Relaxed point defects in AgTcO4 (I41/a)

Each is one defect in a periodic cell, named by the atoms that it adds and removes. Nearby atoms may have rearranged, and its site needn't be the most stable one. Unless it was free, the lattice is the bulk crystal's, which may come from another functional.

F in place of one O atom (Ag10FO39Tc10, charge +1), loosely relaxed in r2SCAN:
60
Lattice="-7.9391 -2.6464 5.7952 -7.9391 -2.6464 -5.7952 2.6464 -7.9391 5.7952" pbc="T T T"
O -6.035 -2.747 -3.383
O -7.331 -5.127 -2.339
Ag -5.346 -6.509 -1.396
Tc -7.986 -3.871 -1.365
O -6.705 -8.431 -0.46
O -14.517 -4.874 -0.468
O -3.877 -4.716 -0.507
O -6.708 -3.145 -0.475
O -9.188 -4.54 -0.32
O -3.876 -7.412 0.433
O -3.895 -2.039 0.417
O -9.158 -7.268 0.509
O -12.026 -5.94 0.484
O -6.71 -5.811 0.504
O -1.438 -0.58 0.505
Tc -2.587 -6.718 1.346
Ag -10.534 -9.181 1.406
Ag -5.17 -4.075 1.383
Tc -2.716 -1.284 1.424
Ag -5.295 -9.287 1.468
Tc -13.244 -6.643 1.479
Tc -7.903 -6.589 1.478
Ag -10.562 -3.986 1.486
O -8.804 -10.639 2.339
O -1.795 -7.939 2.279
O -7.156 -7.861 2.367
O -3.243 -5.497 2.358
F -7.234 -2.731 2.42
O -12.51 -7.83 2.491
O -8.593 -5.414 2.534
O -2.04 -2.482 2.455
O -11.627 -10.997 3.239
O -5.883 -5.435 3.298
O -9.851 -7.86 3.359
O -4.441 -7.918 3.383
O -11.26 -5.379 3.388
O -0.702 -5.261 3.395
O -4.667 -2.711 3.351
O -6.104 -10.591 3.472
Tc -10.724 -12.074 4.28
Ag -7.953 -9.255 4.294
Ag -2.583 -9.269 4.289
Tc -5.21 -6.665 4.293
Tc -10.57 -6.639 4.341
Tc 0.053 -6.505 4.313
Ag -2.658 -3.974 4.357
Ag -7.939 -4.157 4.498
O -9.513 -11.227 5.135
O -6.486 -7.363 5.199
O -1.164 -7.34 5.194
O -4.028 -5.946 5.327
O -9.359 -5.947 5.361
O -9.334 -8.624 6.139
O -6.447 -9.815 6.428
O -4.082 -8.501 6.408
O -6.531 -4.789 6.352
Ag -8.012 -6.538 7.268
Tc -5.289 -9.094 7.425
O -6.069 -7.755 8.131
O -7.033 -10.234 9.061

F in place of one O atom (Ag10FO39Tc10, charge -1), relaxed in r2SCAN:
60
Lattice="-7.9391 -2.6464 5.7952 -7.9391 -2.6464 -5.7952 2.6464 -7.9391 5.7952" pbc="T T T"
O -6.026 -2.735 -3.407
O -7.187 -5.185 -2.349
Ag -5.334 -6.652 -1.486
Tc -7.945 -3.942 -1.418
O -6.701 -8.476 -0.487
O -9.181 -4.678 -0.461
O -3.896 -4.727 -0.539
O -6.733 -3.17 -0.459
O -3.888 -7.413 0.464
O -9.133 -7.32 0.538
O -12 -5.877 0.461
O -3.866 -2.069 0.466
O -1.41 -0.583 0.532
O -6.672 -5.843 0.558
Ag -5.293 -9.282 1.44
Tc -13.21 -6.617 1.445
Tc -2.665 -6.641 1.412
Ag -5.256 -3.995 1.381
Ag -10.54 -3.905 1.449
Ag -10.553 -9.239 1.468
Tc -7.905 -6.595 1.508
Tc -2.668 -1.322 1.458
O -8.729 -10.683 2.407
O -12.438 -7.826 2.405
O -1.882 -7.848 2.37
O -3.423 -5.4 2.352
O -1.949 -2.558 2.436
O -7.174 -7.843 2.456
O -8.643 -5.358 2.465
O -4.493 -7.837 3.34
O -4.689 -2.58 3.267
O -11.448 -10.696 3.362
O -6.039 -10.676 3.384
O -9.818 -7.842 3.376
O -11.296 -5.376 3.384
O -0.78 -5.372 3.423
O -6.075 -5.451 3.524
Tc -10.683 -11.946 4.276
Ag -7.99 -9.317 4.312
Ag -2.59 -9.26 4.31
Tc -10.581 -6.626 4.337
Ag -2.635 -3.955 4.345
Tc -5.202 -6.66 4.377
Tc 0.004 -6.592 4.366
Ag -7.972 -4.022 4.417
O -11.898 -12.726 5.233
O -9.426 -11.232 5.216
O -3.938 -5.862 5.236
O -1.209 -7.361 5.329
O -9.361 -5.898 5.33
O -6.312 -7.539 5.438
O -6.681 -9.962 6.247
O -9.39 -8.537 6.238
O -3.979 -8.43 6.228
O -6.483 -4.771 6.304
Tc -5.443 -8.978 6.967
Ag -8.014 -6.551 7.277
F -4.692 -10.355 8.045
O -6.146 -7.814 8.066
O -7.174 -10.456 9.205

F in place of one O atom (Ag10FO39Tc10, atomic moments summing to 0.9 μB), loosely relaxed in r2SCAN:
60
Lattice="-7.9391 -2.6464 5.7952 -7.9391 -2.6464 -5.7952 2.6464 -7.9391 5.7952" pbc="T T T"
O -6.008 -2.736 -3.401
O -7.205 -5.177 -2.344
Ag -5.337 -6.647 -1.489
Tc -7.951 -3.935 -1.412
O -6.701 -8.49 -0.48
O -3.893 -4.711 -0.533
O -6.742 -3.173 -0.45
O -9.181 -4.658 -0.443
O -12.009 -5.905 0.442
O -3.894 -7.4 0.459
O -9.123 -7.296 0.532
O -3.855 -2.057 0.451
O -1.41 -0.603 0.523
O -6.669 -5.851 0.56
Ag -5.293 -9.288 1.433
Tc -13.214 -6.62 1.442
Tc -2.669 -6.646 1.409
Ag -5.261 -3.981 1.372
Ag -10.551 -9.242 1.476
Tc -7.899 -6.593 1.514
Ag -10.542 -3.904 1.452
Tc -2.666 -1.326 1.457
O -8.714 -10.688 2.409
O -1.903 -7.851 2.378
O -12.457 -7.823 2.413
O -3.406 -5.403 2.355
O -1.963 -2.556 2.446
O -7.185 -7.841 2.467
O -8.623 -5.365 2.488
O -4.714 -2.568 3.238
O -4.504 -7.831 3.332
O -11.431 -10.685 3.367
O -6.026 -10.678 3.372
O -9.835 -7.841 3.363
O -11.274 -5.377 3.376
O -0.769 -5.373 3.413
O -6.053 -5.46 3.513
Tc -10.692 -11.95 4.269
Ag -8.006 -9.323 4.307
Ag -2.585 -9.26 4.313
Tc -10.578 -6.626 4.337
Ag -2.625 -3.948 4.349
Tc -5.189 -6.657 4.378
Tc 0.005 -6.587 4.364
Ag -7.971 -4.021 4.417
O -11.903 -12.72 5.233
O -9.438 -11.264 5.224
O -3.926 -5.876 5.237
O -1.202 -7.334 5.344
O -9.36 -5.925 5.343
O -6.288 -7.513 5.457
O -6.695 -9.956 6.227
O -9.4 -8.569 6.219
O -3.954 -8.434 6.24
O -6.487 -4.76 6.298
Tc -5.447 -8.977 6.934
Ag -8.007 -6.558 7.289
F -4.721 -10.331 8.063
O -6.134 -7.833 8.077
O -7.204 -10.457 9.2
